Relaxed crystal structures

MgCdBr4 (R-3m), relaxed in optB86b-vdW:
{"group": "R-3m", "cell": {"a": 3.915, "c": 37.813}, "sites": [["Mg", "3a", 0, 0, 0], ["Cd", "3b", 0, 0, 0.5], ["Br", "6c", 0, 0, 0.1239], ["Br", "6c", 0, 0, 0.2941]]}

MgBr2 (P-3m1), relaxed in optB86b-vdW:
{"group": "P-3m1", "cell": {"a": 3.841, "c": 6.261}, "sites": [["Mg", "1a", 0, 0, 0], ["Br", "2d", "1/3", "2/3", 0.2414]]}

MgCl2 (R-3m), relaxed in optB86b-vdW:
{"group": "R-3m", "cell": {"a": 3.637, "c": 17.527}, "sites": [["Mg", "3a", 0, 0, 0], ["Cl", "6c", 0, 0, 0.2548]]}

MgCdCl4 (R-3m), relaxed in optB86b-vdW:
{"group": "R-3m", "cell": {"a": 3.735, "c": 35.188}, "sites": [["Mg", "3a", 0, 0, 0], ["Cd", "3b", 0, 0, 0.5], ["Cl", "6c", 0, 0, 0.1239], ["Cl", "6c", 0, 0, 0.2953]]}

AgMgInBr6 (P312), relaxed in optB86b-vdW:
{"group": "P312", "cell": {"a": 6.82, "c": 6.321}, "sites": [["Ag", "1a", 0, 0, 0], ["Mg", "1c", "1/3", "2/3", 0], ["In", "1e", "2/3", "1/3", 0], ["Br", "6l", 0.3502, -0.0025, 0.2464]]}

AgMgInBr6 (R3), relaxed in optB86b-vdW:
{"group": "R3", "cell": {"a": 6.825, "c": 18.77}, "sites": [["Ag", "3a", 0, 0, 0], ["Mg", "3a", 0, 0, 0.3349], ["In", "3a", 0, 0, 0.6671], ["Br", "9b", 0.351, -0.001, 0.0838], ["Br", "9b", 0.0039, -0.3513, -0.0822]]}

AgMgScBr6 (P312), relaxed in optB86b-vdW:
{"group": "P312", "cell": {"a": 6.749, "c": 6.32}, "sites": [["Ag", "1a", 0, 0, 0], ["Mg", "1c", "1/3", "2/3", 0], ["Sc", "1e", "2/3", "1/3", 0], ["Br", "6l", 0.3571, 0.0022, 0.2462]]}

AgMgInCl6 (P312), relaxed in optB86b-vdW:
{"group": "P312", "cell": {"a": 6.515, "c": 5.916}, "sites": [["Ag", "1a", 0, 0, 0], ["Mg", "1c", "1/3", "2/3", 0], ["In", "1e", "2/3", "1/3", 0], ["Cl", "6l", 0.3564, -0.003, 0.2426]]}

LuAgMgCl6 (P312), relaxed in r2SCAN+rVV10:
{"group": "P312", "cell": {"a": 6.542, "c": 5.931}, "sites": [["Ag", "1a", 0, 0, 0], ["Mg", "1c", "1/3", "2/3", 0], ["Lu", "1e", "2/3", "1/3", 0], ["Cl", "6l", 0.352, -0.0103, 0.2428]]}

AgMgScCl6 (P312), relaxed in r2SCAN+rVV10:
{"group": "P312", "cell": {"a": 6.433, "c": 5.923}, "sites": [["Ag", "1a", 0, 0, 0], ["Mg", "1c", "1/3", "2/3", 0], ["Sc", "1e", "2/3", "1/3", 0], ["Cl", "6l", 0.3625, 0.0003, 0.2404]]}

AgMgScI6 (R3), relaxed in r2SCAN+rVV10:
{"group": "R3", "cell": {"a": 7.254, "c": 20.631}, "sites": [["Ag", "3a", 0, 0, 0], ["Mg", "3a", 0, 0, 0.3339], ["Sc", "3a", 0, 0, 0.6667], ["I", "9b", 0.3493, 0.003, 0.0823], ["I", "9b", -0.0014, -0.3491, -0.0818]]}

AgMgAlCl6 (P312), relaxed in r2SCAN+rVV10:
{"group": "P312", "cell": {"a": 6.305, "c": 5.908}, "sites": [["Ag", "1a", 0, 0, 0], ["Mg", "1c", "1/3", "2/3", 0], ["Al", "1e", "2/3", "1/3", 0], ["Cl", "6l", 0.3788, 0.0198, 0.2319]]}

TlAgMgCl6 (P312), relaxed in optB86b-vdW:
{"group": "P312", "cell": {"a": 6.595, "c": 5.89}, "sites": [["Ag", "1a", 0, 0, 0], ["Mg", "1c", "1/3", "2/3", 0], ["Tl", "1e", "2/3", "1/3", 0], ["Cl", "6l", 0.3459, -0.0128, 0.2461]]}

MgHgBr4 (R-3m), relaxed in optB86b-vdW:
{"group": "R-3m", "cell": {"a": 3.942, "c": 37.874}, "sites": [["Mg", "3a", 0, 0, 0], ["Hg", "3b", 0, 0, 0.5], ["Br", "6c", 0, 0, 0.1225], ["Br", "6c", 0, 0, 0.2944]]}

AgMgInI6 (R3), relaxed in optB86b-vdW:
{"group": "R3", "cell": {"a": 7.296, "c": 20.472}, "sites": [["Ag", "3a", 0, 0, 0], ["Mg", "3a", 0, 0, 0.3347], ["In", "3a", 0, 0, 0.6671], ["I", "9b", 0.3423, -0.0006, 0.0842], ["I", "9b", 0.0036, -0.3426, -0.0828]]}

AgMgInI6 (R3), relaxed in r2SCAN+rVV10:
{"group": "R3", "cell": {"a": 7.292, "c": 20.637}, "sites": [["Ag", "3a", 0, 0, 0], ["Mg", "3a", 0, 0, 0.3346], ["In", "3a", 0, 0, 0.6672], ["I", "9b", 0.3441, 0.0001, 0.083], ["I", "9b", 0.0022, -0.3447, -0.0815]]}
